Relaxed structures: Ti2GaSi3

Films of Ti2GaSi3 with (010) faces were cut to different thicknesses. Each has the bulk's composition, and bare surfaces. Indices refer to the conventional cell of the ordered crystal (Amm2). The in-plane lattice was held at the bulk's, and all atoms relaxed.

Ti2GaSi3 (Amm2), relaxed in PBEsol (GPAW):
{"group": "Amm2", "cell": {"a": 3.588, "b": 3.578, "c": 13.462}, "sites": [["Ga", "2a", 0, 0, 0.654], ["Si", "2a", 0, 0, 0.3415], ["Si", "2b", 0.5, 0, 0.15], ["Si", "2b", 0.5, 0, 0.4629], ["Ti", "2a", 0, 0, 0.0002], ["Ti", "2b", 0.5, 0, 0.8043]]}

The (010) surface of Ti2GaSi3 (Amm2), 3.6 Å film, relaxed in r2SCAN (VASP):
12
Lattice="13.6086 0 0 0 3.5885 0 0 0 14.7818" pbc="T T F"
Si 1.347 0 4.997
Si 13.595 1.794 5.599
Ti 2.672 1.794 6.395
Si 5.748 1.794 6.975
Ti 7.632 0 7.206
Ga 11.016 0 7.277
Ga 4.212 0 7.505
Ti 0.828 0 7.576
Si 12.552 1.794 7.807
Ti 9.476 1.794 8.387
Si 6.791 1.794 9.183
Si 8.151 0 9.785

The (010) surface of Ti2GaSi3 (Amm2), 3.6 Å film, relaxed in PBEsol (GPAW):
12
Lattice="13.4616 0 0 0 3.5879 0 0 0 14.7818" pbc="T T F"
Si 1.326 0 5.312
Si 13.386 1.794 5.984
Si 5.605 1.794 6.574
Ti 2.661 1.794 6.658
Ti 7.51 0 6.906
Ga 11.069 0 7.001
Ga 4.338 0 7.781
Ti 0.78 0 7.876
Ti 9.391 1.794 8.124
Si 12.335 1.794 8.208
Si 6.655 1.794 8.798
Si 8.057 0 9.47

The (010) surface of Ti2GaSi3 (Amm2), 5.3 Å film, relaxed in r2SCAN (VASP):
18
Lattice="13.6086 0 0 0 3.5885 0 0 0 16.5636" pbc="T T F"
Si 2.232 0 6.274
Si 0.528 1.794 6.261
Ga 11.853 0 6.375
Si 4.457 1.794 6.46
Ti 6.57 0 6.631
Ti 9.675 1.794 6.825
Ti 0.254 0 8.282
Ga 4.504 0 8.282
Si 8.761 0 8.282
Ti 2.462 1.794 8.282
Si 7.127 1.794 8.282
Si 11.879 1.794 8.282
Ti 9.675 1.794 9.738
Ti 6.57 0 9.933
Si 4.457 1.794 10.104
Ga 11.853 0 10.189
Si 2.232 0 10.29
Si 0.528 1.794 10.302

The (010) surface of Ti2GaSi3 (Amm2), 5.3 Å film, relaxed in PBEsol (GPAW):
18
Lattice="13.4616 0 0 0 3.5879 0 0 0 16.5636" pbc="T T F"
Si 2.246 0 6.284
Si 0.493 1.794 6.283
Ga 11.699 0 6.357
Si 4.431 1.794 6.438
Ti 6.523 0 6.604
Ti 9.541 1.794 6.815
Ti 0.263 0 8.282
Ga 4.484 0 8.282
Si 8.673 0 8.282
Ti 2.441 1.794 8.282
Si 7.006 1.794 8.282
Si 11.742 1.794 8.282
Ti 9.541 1.794 9.749
Ti 6.523 0 9.959
Si 4.431 1.794 10.126
Ga 11.699 0 10.207
Si 2.246 0 10.28
Si 0.493 1.794 10.281

The (010) surface of Ti2GaSi3 (Amm2), 7.1 Å film, relaxed in r2SCAN (VASP):
24
Lattice="13.6086 0 0 0 3.5885 0 0 0 18.3455" pbc="T T F"
Ga 12.031 0 6.322
Ti 6.369 0 6.431
Si 4.295 1.794 6.537
Ti 9.865 1.794 6.458
Si 2.212 0 6.557
Si 0.505 1.794 6.588
Si 8.923 0 7.892
Si 7.282 1.794 7.894
Si 11.752 1.794 8.202
Ga 4.548 0 8.321
Ti 0.131 0 8.614
Ti 2.498 1.794 8.623
Ti 6.935 0 9.732
Ti 9.302 1.794 9.723
Ga 11.353 0 10.025
Si 4.948 1.794 10.144
Si 2.119 0 10.453
Si 0.478 1.794 10.451
Si 9.017 0 11.788
Si 7.309 1.794 11.758
Si 11.099 1.794 11.809
Ti 13.174 0 11.914
Ti 3.061 1.794 11.888
Ga 5.226 0 12.023

The (010) surface of Ti2GaSi3 (Amm2), 7.1 Å film, relaxed in PBEsol (GPAW):
24
Lattice="13.4616 0 0 0 3.5879 0 0 0 18.3455" pbc="T T F"
Ga 11.794 0 6.272
Ti 6.402 0 6.448
Si 2.219 0 6.509
Si 0.489 1.794 6.537
Si 4.33 1.794 6.512
Ti 9.637 1.794 6.467
Si 8.865 0 7.989
Si 7.177 1.794 7.991
Si 11.585 1.794 8.171
Ga 4.54 0 8.324
Ti 0.127 0 8.533
Ti 2.486 1.794 8.553
Ti 6.857 0 9.812
Ti 9.217 1.794 9.792
Ga 11.271 0 10.022
Si 4.855 1.794 10.175
Si 2.134 0 10.356
Si 0.446 1.794 10.355
Si 8.949 0 11.836
Si 7.219 1.794 11.808
Si 11.061 1.794 11.834
Ti 13.133 0 11.897
Ti 2.906 1.794 11.879
Ga 5.064 0 12.073
